Relaxed structures: AuSe2Br6

In AuSe2Br6 at 1 GPa, every Au atom was replaced by Cu or Ag. Each began in the structure of AuSe2Br6, and the atoms and the lattice relaxed at 1 GPa within its symmetry.

AuSe2Br6 (P-1), at 1 GPa, relaxed in r2SCAN+D3(BJ) (VASP):
{"group": "P-1", "cell": {"a": 4.132, "b": 7.61, "c": 8.713, "alpha": 103.4, "beta": 100.52, "gamma": 90.95}, "sites": [["Au", "1a", 0, 0, 0], ["Br", "2i", 0.0957, 0.4967, 0.2088], ["Br", "2i", 0.2579, 0.1984, 0.4776], ["Br", "2i", 0.3075, 0.1559, 0.8345], ["Se", "2i", 0.3588, 0.2323, 0.2309]]}

AuSe2Br6 (P-1), at 1 GPa, relaxed in rev-vdW-DF2 (Quantum ESPRESSO):
{"group": "P-1", "cell": {"a": 4.173, "b": 7.54, "c": 8.739, "alpha": 103.51, "beta": 101.01, "gamma": 91.09}, "sites": [["Au", "1a", 0, 0, 0], ["Br", "2i", 0.0875, 0.5021, 0.2084], ["Br", "2i", 0.2595, 0.1976, 0.4796], ["Br", "2i", 0.3163, 0.1563, 0.8344], ["Se", "2i", 0.3641, 0.2344, 0.2312]]}

CuSe2Br6 (P-1), at 1 GPa, relaxed in r2SCAN+D3(BJ) (VASP):
{"group": "P-1", "cell": {"a": 3.983, "b": 7.576, "c": 8.692, "alpha": 103.27, "beta": 102.75, "gamma": 91.21}, "sites": [["Br", "2i", 0.0747, 0.4973, 0.2075], ["Br", "2i", 0.2383, 0.195, 0.4737], ["Br", "2i", 0.3382, 0.1493, 0.862], ["Cu", "1a", 0, 0, 0], ["Se", "2i", 0.3406, 0.2299, 0.2285]]}

CuSe2Br6 (P-1), at 1 GPa, relaxed in rev-vdW-DF2 (Quantum ESPRESSO):
{"group": "P-1", "cell": {"a": 4.027, "b": 7.444, "c": 8.771, "alpha": 103.75, "beta": 102.21, "gamma": 91.73}, "sites": [["Br", "2i", 0.0725, 0.5061, 0.2071], ["Br", "2i", 0.2379, 0.1952, 0.4717], ["Br", "2i", 0.3466, 0.15, 0.8625], ["Cu", "1a", 0, 0, 0], ["Se", "2i", 0.3475, 0.232, 0.2261]]}

AgSe2Br6 (P-1), at 1 GPa, relaxed in r2SCAN+D3(BJ) (VASP):
{"group": "P-1", "cell": {"a": 4.085, "b": 7.685, "c": 8.68, "alpha": 102.19, "beta": 103.07, "gamma": 90.58}, "sites": [["Ag", "1a", 0, 0, 0], ["Br", "2i", 0.1395, 0.4993, 0.2102], ["Br", "2i", 0.2247, 0.1983, 0.4815], ["Br", "2i", 0.4939, 0.8427, 0.1519], ["Se", "2i", 0.116, 0.7589, 0.7587]]}

AgSe2Br6 (P-1), at 1 GPa, relaxed in rev-vdW-DF2 (Quantum ESPRESSO):
{"group": "P-1", "cell": {"a": 4.126, "b": 7.615, "c": 8.691, "alpha": 102.4, "beta": 102.93, "gamma": 90.32}, "sites": [["Ag", "1a", 0, 0, 0], ["Br", "2i", 0.146, 0.5049, 0.2094], ["Br", "2i", 0.2253, 0.1977, 0.483], ["Br", "2i", 0.4993, 0.8419, 0.1517], ["Se", "2i", 0.1211, 0.7565, 0.7587]]}
